Relaxed structures from a DFT study of an O vacancy near the interface of monoclinic HfO2(001) on amorphous SiO2

They can include metastable forms and reference structures, such as a clean host or a free molecule. Learned potentials proposed many of the starting structures, and made any amorphous part.

A reaction's end (HHf50O177Si39, charge +1), relaxed in r2SCAN:
267
Lattice="11.4649 0 0 0.1224 11.5557 0 0 0 26.6217" pbc="T T T"
O 0.53 4.084 0.05
O 10.486 1.841 0.103
O 2.881 8.646 0.093
O 7.931 8.841 0.116
O 3.444 11.323 0.098
O 1.175 6.736 0.204
O 6.138 4.163 0.305
O 2.777 2.297 0.516
O 9.639 5.3 0.535
O 0.587 9.311 0.512
O 7.45 0.253 0.628
Hf 5.677 11.405 0.669
O 5.462 7.002 0.769
Hf 3.547 6.78 0.936
Hf 9.993 9.018 0.97
Hf 0.776 2.237 1.216
Hf 7.749 4.498 1.237
Hf 9.123 0.791 1.398
Hf 4.713 3.192 1.379
Hf 2.402 10.1 1.549
Hf 0.127 5.587 1.574
Hf 6.818 7.999 1.679
O 1.183 0.315 1.781
O 8.299 2.693 1.81
O 3.596 4.901 1.753
O 5.833 9.729 1.888
O 10.628 7.358 2.008
O 5.465 1.453 2.368
O 10.127 10.695 2.41
O 0.906 3.778 2.543
O 7.745 6.17 2.471
O 3.285 8.354 2.573
O 10.809 1.753 2.743
O 8.61 8.676 2.727
O 6.29 4.032 2.828
O 1.663 6.277 2.827
O 3.841 10.966 2.801
O 3.535 2.857 3.235
O 10.321 5.119 3.236
O 8.142 0.566 3.29
O 1.238 9.736 3.278
O 5.893 7.589 3.515
Hf 0.207 0.004 3.651
Hf 7.137 2.298 3.678
Hf 2.611 4.623 3.688
Hf 9.487 6.97 3.704
Hf 4.828 9.35 3.749
Hf 3.969 1.061 4.025
Hf 10.849 3.357 4.148
Hf 1.769 7.934 4.121
Hf 8.667 10.308 4.091
Hf 6.318 5.692 4.175
O 1.93 0.794 4.411
O 6.649 10.051 4.446
O 8.846 3.043 4.514
O 4.316 5.401 4.476
O 11.22 7.559 4.572
O 5.861 1.319 5.04
O 1.299 3.633 5.103
O 8.217 5.931 5.129
O 10.546 10.546 5.068
O 3.639 8.246 5.167
O 11.136 1.465 5.344
O 6.594 3.787 5.392
O 2.052 6.074 5.418
O 8.938 8.389 5.381
O 4.371 10.719 5.377
O 3.591 2.046 5.91
O 1.359 8.976 5.929
O 8.275 11.299 5.935
O 10.489 4.381 5.97
O 5.955 6.578 6.089
Hf 1.585 1.744 6.275
Hf 8.473 4.062 6.347
Hf 10.847 8.615 6.331
Hf 6.276 10.956 6.284
Hf 3.918 6.344 6.366
Hf 9.9 0.412 6.713
Hf 5.317 2.751 6.706
Hf 3.095 9.651 6.742
Hf 0.768 5.057 6.782
Hf 7.695 7.363 6.79
O 2.143 11.448 7.039
O 8.965 2.228 7.142
O 4.351 4.527 7.133
O 6.675 9.116 7.085
O 11.309 6.855 7.242
O 6.211 1.037 7.67
O 1.646 3.352 7.716
O 10.889 10.271 7.683
O 8.562 5.658 7.788
O 4 7.948 7.773
O 0.095 1.286 7.954
O 7.016 3.624 8.003
O 2.435 5.916 8.048
O 9.351 8.205 8.035
O 4.775 10.508 8.018
O 8.801 0.046 8.538
O 4.281 2.446 8.534
O 2.01 9.298 8.517
O 11.145 4.702 8.631
O 6.727 7.091 8.767
Hf 7.92 1.88 8.902
Hf 5.567 8.746 8.942
Hf 1.12 11.134 8.872
Hf 3.31 4.217 8.978
Hf 10.225 6.501 9.06
H 7.37 10.633 9.069
Hf 4.685 0.639 9.279
Hf 0.166 2.889 9.378
Hf 9.546 9.793 9.373
Hf 7.094 5.204 9.451
Hf 2.462 7.548 9.468
O 7.348 9.787 9.558
O 2.716 0.278 9.655
O 5.09 4.903 9.849
O 9.634 2.434 9.873
O 0.518 7.089 9.943
O 11.345 10.118 10.232
O 6.579 0.785 10.271
O 2.024 3.17 10.307
O 8.963 5.402 10.438
O 4.416 7.739 10.386
O 7.329 3.272 10.537
O 0.463 0.988 10.554
O 2.832 5.594 10.658
O 9.696 7.967 10.689
O 4.325 1.65 11.064
O 2.151 8.798 11.128
O 9.003 10.911 11.122
O 11.248 3.856 11.267
Hf 2.323 1.187 11.543
O 6.71 6.041 11.536
Hf 9.219 3.615 11.605
Hf 7.056 10.489 11.643
Hf 4.708 5.872 11.667
Hf 0.156 8.244 11.737
Hf 6.134 2.184 11.81
Hf 3.955 9.405 11.871
Hf 10.765 11.534 11.86
Hf 1.555 4.573 12.048
O 7.434 8.681 12.133
Hf 8.419 6.99 12.328
O 3.091 11.091 12.255
O 5.01 3.838 12.511
O 1.478 6.869 12.612
O 11.002 9.821 12.72
O 9.654 1.645 12.817
O 2.538 2.869 12.849
O 7.229 0.657 12.896
O 4.058 7.649 12.991
O 0.756 0.64 13.132
O 7.614 3.057 13.057
O 9.336 4.924 13.108
O 10.487 7.041 13.118
O 5.474 10.496 13.075
O 3.282 5.359 13.305
O 4.771 1.568 13.598
Si 3.987 3.079 13.561
Si 2.743 6.869 13.615
Si 8.264 1.7 13.673
O 0.466 4.755 13.659
Si 10.587 5.574 13.936
Si 5.035 0.03 14.251
O 8.075 7.008 14.295
O 1.623 9.834 14.265
Si 0.874 11.303 14.476
O 10.821 11.065 15.045
O 3.861 3.462 15.077
O 2.338 7.422 15.082
O 3.941 10.985 15.079
O 8.211 1.669 15.291
O 6.148 0.241 15.386
O 10.41 5.418 15.534
Si 1.614 8.807 15.538
O 8.957 9.177 15.489
O 1.57 0.439 15.709
Si 8.23 7.723 15.723
O 11.515 8.652 15.902
Si 10.356 9.804 15.977
Si 6.89 1.382 16.249
Si 2.927 11.123 16.322
O 6.001 2.74 16.418
O 6.768 7.889 16.366
Si 4.605 3.582 16.495
O 4.773 5.168 16.732
O 2.422 9.614 16.704
O 9.048 6.968 16.933
Si 10.261 5.908 17.07
O 10.235 10.331 17.48
O 3.47 0.336 17.56
O 3.551 2.989 17.552
O 0.165 6.616 17.562
O 4.582 7.715 17.625
O 7.194 0.784 17.714
Si 6.093 8.32 17.757
Si 4.209 6.154 17.899
O 6.321 9.907 17.858
O 2.629 6 18.092
O 10.005 4.746 18.213
Si 3.103 1.692 18.388
O 1.523 1.68 18.686
Si 7.031 11.076 18.724
Si 1.221 6.392 18.762
O 6.673 7.681 19.146
Si 10.073 10.585 19.057
O 4.994 5.654 19.22
O 10.747 0.376 19.436
O 8.475 10.68 19.363
O 1.378 7.736 19.626
O 3.994 1.729 19.714
Si 10.717 4.404 19.669
O 0.663 5.202 19.702
Si 0.391 1.475 19.834
O 11.028 2.849 19.932
O 10.768 9.377 19.89
O 5.947 11.364 19.884
Si 6.156 6.426 20.028
O 7.398 5.451 20.314
Si 0.748 8.932 20.486
O 1.824 10.155 20.454
Si 4.832 0.778 20.707
O 9.812 4.864 20.932
O 1.181 1.029 21.202
O 5.864 1.7 21.527
O 5.47 6.817 21.457
O 3.68 0.004 21.581
Si 8.341 5.015 21.553
Si 2.194 11.264 21.594
O 5.229 4.186 21.968
O 0.558 8.493 22.04
O 7.761 3.597 22.152
Si 6.261 3.001 22.373
Si 5.037 5.694 22.541
O 8.305 6.19 22.696
O 1.701 10.63 23.029
O 3.545 5.821 23.089
Si 0.746 9.339 23.404
O 5.998 5.823 23.84
O 6.065 2.488 23.909
Si 7.39 6.595 23.989
O 10.771 9.8 23.96
O 10.125 0.695 24.33
O 7.11 8.158 24.259
O 11.239 2.982 24.412
O 1.704 4.692 24.36
Si 3.22 5.178 24.548
O 8.274 10.409 24.504
O 3.53 1.428 24.588
O 1.34 8.408 24.59
O 10.699 5.497 24.759
Si 9.804 10.761 24.803
Si 4.807 2.432 24.898
O 4.13 3.888 24.942
Si 0.329 4.359 25.059
Si 11.088 1.61 25.201
O 8.13 6.015 25.32
Si 7.268 9.406 25.293
O 1.122 1.069 25.678
O 3.457 6.23 25.697
O 5.935 10.193 25.716
Si 9.675 6.209 25.778
Si 2.757 1.092 25.975
O 10.13 7.72 26.01
Si 1.381 8.219 26.186
O 5.214 1.827 26.372
O 9.969 10.767 26.426

A reaction's end (HHf50O177Si39, charge +1), relaxed in r2SCAN:
267
Lattice="11.4649 0 0 0.1224 11.5557 0 0 0 26.6217" pbc="T T T"
O 0.529 4.082 0.044
O 10.483 1.839 0.095
O 2.879 8.643 0.096
O 7.931 8.844 0.112
O 3.441 11.321 0.092
O 1.173 6.735 0.201
O 6.132 4.164 0.298
O 2.775 2.296 0.509
O 9.641 5.297 0.533
O 0.585 9.312 0.505
O 7.446 0.255 0.619
Hf 5.673 11.403 0.667
O 5.461 7.011 0.753
Hf 3.55 6.781 0.933
Hf 9.992 9.02 0.964
Hf 0.773 2.236 1.209
Hf 7.745 4.5 1.227
Hf 9.119 0.792 1.389
Hf 4.711 3.192 1.375
Hf 2.4 10.1 1.548
Hf 0.128 5.586 1.571
Hf 6.817 7.999 1.674
O 1.184 0.315 1.773
O 8.294 2.694 1.802
O 3.603 4.906 1.756
O 5.836 9.732 1.889
O 10.628 7.359 2.001
O 5.463 1.453 2.365
O 10.124 10.696 2.398
O 0.906 3.776 2.537
O 7.741 6.171 2.46
O 3.287 8.354 2.584
O 10.807 1.751 2.733
O 8.609 8.676 2.722
O 6.286 4.032 2.82
O 1.662 6.276 2.827
O 3.843 10.968 2.791
O 3.532 2.857 3.227
O 10.321 5.12 3.23
O 8.137 0.565 3.281
O 1.236 9.736 3.268
O 5.883 7.586 3.502
Hf 0.208 0.005 3.643
Hf 7.134 2.297 3.669
Hf 2.613 4.624 3.688
Hf 9.492 6.973 3.697
Hf 4.83 9.355 3.75
Hf 3.965 1.061 4.02
Hf 10.851 3.356 4.138
Hf 1.771 7.935 4.125
Hf 8.666 10.309 4.084
Hf 6.31 5.692 4.163
O 1.93 0.795 4.407
O 6.649 10.051 4.447
O 8.846 3.038 4.5
O 4.313 5.391 4.494
O 11.226 7.559 4.565
O 5.86 1.315 5.038
O 10.543 10.554 5.048
O 1.299 3.641 5.097
O 8.209 5.93 5.112
O 3.655 8.246 5.202
O 11.14 1.473 5.337
O 6.59 3.784 5.387
O 2.059 6.084 5.422
O 8.949 8.386 5.372
O 4.363 10.726 5.364
O 3.59 2.062 5.902
O 1.36 8.991 5.905
O 8.275 11.306 5.93
O 10.486 4.381 5.955
O 5.947 6.6 6.061
Hf 1.585 1.746 6.274
Hf 8.473 4.047 6.334
Hf 10.85 8.626 6.33
Hf 6.278 10.982 6.277
Hf 3.925 6.357 6.38
Hf 9.9 0.423 6.7
Hf 5.314 2.752 6.71
Hf 0.762 5.056 6.77
Hf 7.705 7.333 6.765
Hf 3.092 9.659 6.754
O 2.138 11.451 7.038
O 8.954 2.232 7.136
O 6.711 9.124 7.063
O 4.385 4.548 7.164
O 11.315 6.866 7.24
O 6.207 1.056 7.667
O 1.643 3.351 7.712
O 10.861 10.281 7.651
O 8.584 5.646 7.755
O 0.09 1.297 7.947
O 3.986 7.936 7.887
O 7.012 3.628 8.003
O 2.416 5.885 8.03
O 9.331 8.197 8.039
O 4.778 10.524 7.964
O 8.841 0.089 8.543
O 4.264 2.435 8.536
O 1.912 9.287 8.461
O 11.139 4.714 8.617
O 6.696 7.023 8.687
Hf 7.904 1.862 8.904
Hf 5.713 8.838 8.876
Hf 1.069 11.133 8.862
Hf 3.329 4.218 8.978
Hf 10.168 6.496 9.04
Hf 4.687 0.611 9.284
Hf 0.156 2.909 9.37
Hf 7.079 5.179 9.44
Hf 2.332 7.538 9.38
Hf 9.395 9.836 9.353
O 2.697 0.255 9.652
O 7.361 9.631 9.672
O 9.635 2.444 9.867
O 5.099 4.834 9.92
O 0.472 7.104 9.913
O 11.292 10.103 10.219
O 6.566 0.781 10.279
O 2.024 3.227 10.312
O 8.948 5.367 10.393
O 0.456 0.999 10.545
O 7.326 3.24 10.54
O 2.9 5.703 10.645
O 5.007 7.747 10.685
O 9.67 7.915 10.75
O 2.318 8.72 11.025
O 4.31 1.645 11.068
H 5.885 7.893 11.144
O 8.99 10.898 11.164
O 11.245 3.88 11.259
Hf 2.317 1.186 11.526
Hf 9.209 3.612 11.594
O 6.752 5.936 11.612
Hf 7.056 10.46 11.584
Hf 0.094 8.235 11.729
Hf 6.133 2.161 11.816
Hf 4.737 5.77 11.752
Hf 10.769 11.529 11.844
Hf 3.962 9.448 11.933
Hf 1.554 4.603 12.034
O 7.28 8.598 12.154
O 3.049 11.097 12.295
Hf 8.403 6.978 12.364
O 4.997 3.797 12.577
O 1.462 6.894 12.578
O 11.03 9.82 12.721
O 9.649 1.64 12.801
O 2.516 2.865 12.842
O 7.221 0.653 12.889
O 4.036 7.646 13.031
O 0.739 0.638 13.125
O 7.616 3.056 13.055
O 9.338 4.945 13.093
O 5.489 10.494 13.074
O 10.488 7.062 13.152
O 3.238 5.355 13.311
O 4.737 1.523 13.62
Si 3.953 3.017 13.59
O 0.465 4.769 13.645
Si 2.711 6.877 13.61
Si 8.261 1.692 13.663
Si 10.584 5.58 13.942
Si 5.045 -0.001 14.27
O 8.101 7.017 14.334
O 1.615 9.819 14.271
Si 0.876 11.296 14.467
O 10.824 11.073 15.045
O 3.815 3.43 15.096
O 2.277 7.397 15.082
O 3.967 10.913 15.096
O 8.21 1.665 15.284
O 6.158 0.225 15.397
O 10.408 5.405 15.539
Si 1.587 8.795 15.547
O 8.942 9.206 15.532
O 1.6 0.43 15.683
Si 8.248 7.734 15.759
O 11.49 8.661 15.921
Si 10.351 9.831 15.997
Si 6.893 1.378 16.249
Si 2.933 11.095 16.319
O 5.988 2.728 16.406
O 6.782 7.872 16.397
Si 4.589 3.565 16.5
O 4.761 5.152 16.723
O 2.402 9.598 16.711
O 9.083 6.982 16.956
Si 10.282 5.905 17.076
O 0.2 6.598 17.549
O 10.256 10.386 17.492
O 3.473 0.32 17.552
O 3.55 2.976 17.573
O 4.586 7.705 17.63
O 7.196 0.788 17.719
Si 6.092 8.321 17.774
Si 4.223 6.141 17.9
O 6.317 9.91 17.858
O 2.648 5.984 18.12
O 10.022 4.751 18.226
Si 3.099 1.668 18.393
O 1.519 1.646 18.689
Si 7.032 11.075 18.726
Si 1.238 6.394 18.769
Si 10.075 10.598 19.073
O 5.03 5.638 19.207
O 6.671 7.697 19.168
O 8.474 10.674 19.364
O 10.733 0.387 19.491
O 1.39 7.751 19.614
O 3.986 1.702 19.721
Si 10.731 4.413 19.685
O 0.668 5.224 19.725
Si 0.399 1.475 19.855
O 11.057 2.862 19.944
O 10.774 9.377 19.884
O 5.953 11.356 19.892
Si 6.167 6.426 20.035
O 7.414 5.462 20.324
Si 0.755 8.938 20.483
O 1.826 10.166 20.458
Si 4.837 0.767 20.717
O 9.82 4.861 20.948
O 1.2 1.038 21.22
O 5.869 1.699 21.525
O 5.464 6.81 21.456
Si 8.348 5.015 21.565
Si 2.202 11.264 21.606
O 3.814 11.548 21.6
O 5.23 4.182 21.968
O 0.565 8.492 22.035
O 7.763 3.597 22.156
Si 6.262 2.999 22.374
Si 5.034 5.689 22.543
O 8.308 6.187 22.711
O 1.703 10.626 23.036
O 3.542 5.817 23.088
Si 0.746 9.335 23.403
O 5.996 5.818 23.841
O 6.064 2.486 23.909
Si 7.385 6.591 23.998
O 10.769 9.794 23.953
O 10.125 0.691 24.32
O 7.105 8.155 24.262
O 11.235 2.98 24.405
O 1.698 4.691 24.353
Si 3.214 5.174 24.546
O 8.271 10.406 24.496
O 3.529 1.425 24.583
O 1.34 8.403 24.588
O 10.692 5.494 24.754
Si 9.801 10.757 24.795
Si 4.805 2.43 24.896
O 4.125 3.884 24.937
Si 0.324 4.357 25.053
Si 11.085 1.607 25.194
O 8.123 6.013 25.332
Si 7.265 9.407 25.29
O 1.119 1.068 25.671
O 3.452 6.224 25.697
O 5.932 10.192 25.714
Si 9.673 6.207 25.778
Si 2.755 1.09 25.97
O 10.127 7.718 26.004
Si 1.38 8.218 26.185
O 5.21 1.825 26.369
O 9.967 10.766 26.417

A reaction's end (HHf50O177Si39, charge +1), relaxed in r2SCAN:
267
Lattice="11.4649 0 0 0.1224 11.5557 0 0 0 26.6217" pbc="T T T"
O 0.533 4.081 0.039
O 10.498 1.838 0.086
O 2.892 8.647 0.079
O 7.935 8.851 0.104
O 3.46 11.324 0.113
O 1.187 6.733 0.207
O 6.118 4.166 0.296
O 2.777 2.297 0.506
O 9.639 5.291 0.537
O 0.596 9.306 0.505
O 7.461 0.266 0.589
Hf 5.693 11.411 0.642
O 5.476 7.006 0.738
Hf 3.563 6.779 0.919
Hf 10 9.01 0.952
Hf 0.779 2.237 1.209
Hf 7.734 4.507 1.22
Hf 9.129 0.797 1.373
Hf 4.704 3.19 1.373
Hf 2.411 10.09 1.548
Hf 0.124 5.582 1.566
Hf 6.811 8.013 1.665
O 1.198 0.316 1.778
O 8.298 2.701 1.788
O 3.594 4.907 1.751
O 5.81 9.739 1.87
O 10.63 7.355 2
O 5.454 1.444 2.355
O 10.132 10.695 2.385
O 0.902 3.775 2.536
O 7.733 6.174 2.458
O 3.279 8.346 2.557
O 10.809 1.75 2.732
O 8.614 8.672 2.704
O 6.287 4.03 2.82
O 1.645 6.265 2.835
O 3.82 10.95 2.855
O 8.136 0.564 3.249
O 3.527 2.853 3.227
O 10.314 5.118 3.23
O 1.231 9.731 3.268
O 5.879 7.592 3.489
Hf 0.222 0.009 3.642
Hf 7.147 2.302 3.656
Hf 2.608 4.624 3.694
Hf 9.474 6.963 3.695
Hf 4.826 9.346 3.756
Hf 3.969 1.071 4.028
Hf 8.704 10.309 4.04
Hf 10.85 3.359 4.143
Hf 1.738 7.92 4.101
Hf 6.306 5.697 4.167
O 1.937 0.791 4.418
O 6.672 10.05 4.407
O 8.842 3.041 4.504
O 4.309 5.397 4.476
O 11.189 7.562 4.57
O 5.871 1.331 5.025
O 10.556 10.548 5.037
O 1.296 3.638 5.099
O 8.201 5.946 5.125
O 3.606 8.243 5.131
O 11.146 1.474 5.335
O 6.588 3.803 5.396
O 2.042 6.081 5.423
O 8.902 8.414 5.38
O 4.415 10.691 5.457
O 3.593 2.057 5.907
O 1.322 8.954 5.92
O 8.309 11.345 5.861
O 10.481 4.382 5.961
O 5.933 6.632 6.051
Hf 6.375 10.984 6.215
Hf 1.588 1.744 6.284
Hf 8.469 4.059 6.347
Hf 10.802 8.618 6.342
Hf 3.907 6.359 6.38
Hf 9.922 0.427 6.701
Hf 5.313 2.762 6.709
Hf 3.037 9.61 6.688
Hf 0.753 5.067 6.787
Hf 7.66 7.373 6.794
O 2.119 11.438 7.031
O 8.953 2.229 7.137
O 4.365 4.55 7.144
O 11.283 6.862 7.24
O 6.608 9.199 7.157
O 10.874 10.281 7.646
O 6.115 0.974 7.67
O 1.64 3.359 7.715
O 8.537 5.661 7.763
O 3.973 7.955 7.762
O 0.083 1.299 7.949
O 7.006 3.587 8.014
O 9.31 8.208 8.036
O 2.417 5.919 8.051
O 4.506 10.441 8.291
O 8.785 0.058 8.488
O 4.272 2.49 8.535
O 2.017 9.33 8.527
O 11.132 4.711 8.628
O 6.672 7.022 8.712
Hf 7.928 1.854 8.923
H 3.696 10.367 8.858
Hf 1.055 11.133 8.878
Hf 3.299 4.25 8.992
Hf 10.21 6.521 9.076
Hf 5.685 8.736 9.066
Hf 4.7 0.753 9.349
Hf 0.159 2.906 9.378
Hf 9.37 9.836 9.376
Hf 7.098 5.175 9.453
Hf 2.477 7.558 9.47
O 2.703 0.285 9.659
O 7.359 9.559 9.763
O 9.63 2.421 9.875
O 5.091 4.889 9.88
O 0.518 7.101 9.924
O 11.258 10.127 10.2
O 6.565 0.833 10.291
O 2.017 3.184 10.305
O 8.963 5.364 10.403
O 4.416 7.735 10.408
O 0.455 0.992 10.547
O 7.333 3.28 10.564
O 2.833 5.61 10.659
O 9.686 7.919 10.728
O 4.306 1.72 11.081
O 2.142 8.82 11.117
O 8.971 10.982 11.117
O 11.249 3.857 11.267
O 6.717 6.11 11.538
Hf 2.296 1.202 11.556
Hf 9.221 3.618 11.614
Hf 4.72 5.878 11.681
Hf 0.133 8.243 11.723
Hf 7.063 10.435 11.656
Hf 10.75 11.529 11.842
Hf 6.149 2.195 11.853
Hf 3.942 9.414 11.911
Hf 1.55 4.588 12.053
O 3.089 11.118 12.254
Hf 8.428 7.014 12.405
O 7.561 8.753 12.42
O 5.026 3.862 12.546
O 1.477 6.869 12.592
O 10.998 9.825 12.706
O 9.657 1.647 12.821
O 7.222 0.663 12.911
O 2.535 2.884 12.855
O 4.051 7.648 13.009
O 0.745 0.64 13.129
O 7.629 3.064 13.082
O 9.357 4.935 13.101
O 5.455 10.506 13.083
O 10.499 7.061 13.172
O 3.272 5.358 13.31
O 4.773 1.586 13.604
Si 3.983 3.099 13.574
Si 2.729 6.867 13.615
Si 8.271 1.693 13.683
O 0.471 4.765 13.67
Si 10.591 5.58 13.961
Si 5.034 0.045 14.256
O 1.613 9.829 14.262
O 8.106 6.916 14.377
Si 0.855 11.295 14.47
O 10.8 11.048 15.031
O 3.849 3.461 15.095
O 2.318 7.416 15.081
O 3.921 11.022 15.073
O 8.218 1.661 15.302
O 6.139 0.245 15.4
Si 1.612 8.808 15.541
O 8.959 9.142 15.526
O 10.41 5.393 15.557
O 1.537 0.428 15.716
Si 8.247 7.684 15.775
O 11.521 8.656 15.931
Si 10.351 9.799 15.988
Si 6.893 1.383 16.256
Si 2.912 11.133 16.32
O 6.007 2.744 16.422
O 6.78 7.858 16.404
Si 4.611 3.585 16.505
O 4.785 5.171 16.737
O 2.436 9.613 16.696
O 9.07 6.948 16.993
Si 10.279 5.881 17.096
O 10.24 10.359 17.481
O 3.453 0.344 17.56
O 3.566 2.996 17.574
O 0.195 6.581 17.566
O 7.197 0.789 17.724
O 4.589 7.716 17.652
Si 6.101 8.321 17.78
Si 4.23 6.149 17.913
O 6.336 9.908 17.858
O 2.654 5.982 18.12
O 10.029 4.723 18.243
Si 3.105 1.697 18.399
O 1.527 1.697 18.704
Si 7.042 11.075 18.729
Si 1.242 6.376 18.775
Si 10.083 10.592 19.061
O 5.03 5.647 19.225
O 6.684 7.698 19.175
O 8.486 10.684 19.371
O 10.759 0.378 19.455
O 1.39 7.732 19.622
O 3.999 1.715 19.725
Si 10.738 4.398 19.702
O 0.683 5.198 19.73
Si 0.404 1.474 19.858
O 10.781 9.376 19.881
O 5.957 11.354 19.891
O 11.042 2.846 19.983
Si 6.179 6.429 20.041
O 7.424 5.461 20.329
Si 0.759 8.928 20.479
O 1.838 10.149 20.456
Si 4.843 0.767 20.713
O 9.832 4.869 20.962
O 1.201 1.019 21.218
O 5.875 1.692 21.53
O 5.484 6.815 21.467
Si 8.357 5.012 21.57
Si 2.211 11.25 21.601
O 3.819 11.545 21.593
O 5.239 4.181 21.962
O 0.565 8.483 22.032
O 7.771 3.591 22.156
Si 6.269 2.996 22.37
Si 5.042 5.687 22.539
O 8.31 6.177 22.723
O 1.716 10.612 23.033
O 3.546 5.815 23.073
Si 0.754 9.325 23.398
O 5.991 5.811 23.848
O 6.066 2.492 23.909
Si 7.381 6.582 24.003
O 10.779 9.788 23.951
O 10.137 0.688 24.314
O 1.689 4.724 24.346
O 7.109 8.149 24.259
O 11.269 2.966 24.397
Si 3.213 5.18 24.532
O 8.283 10.402 24.484
O 3.535 1.41 24.585
O 1.341 8.389 24.583
O 10.673 5.471 24.752
Si 9.812 10.754 24.786
Si 4.802 2.431 24.888
O 4.106 3.877 24.923
Si 0.326 4.354 25.048
Si 11.105 1.596 25.187
O 8.112 6.007 25.345
Si 7.274 9.406 25.277
O 1.131 1.045 25.673
O 3.465 6.228 25.682
O 5.941 10.197 25.693
Si 9.666 6.195 25.778
Si 2.764 1.083 25.975
O 10.129 7.705 26.001
Si 1.393 8.213 26.18
O 5.211 1.83 26.363
O 9.977 10.762 26.409
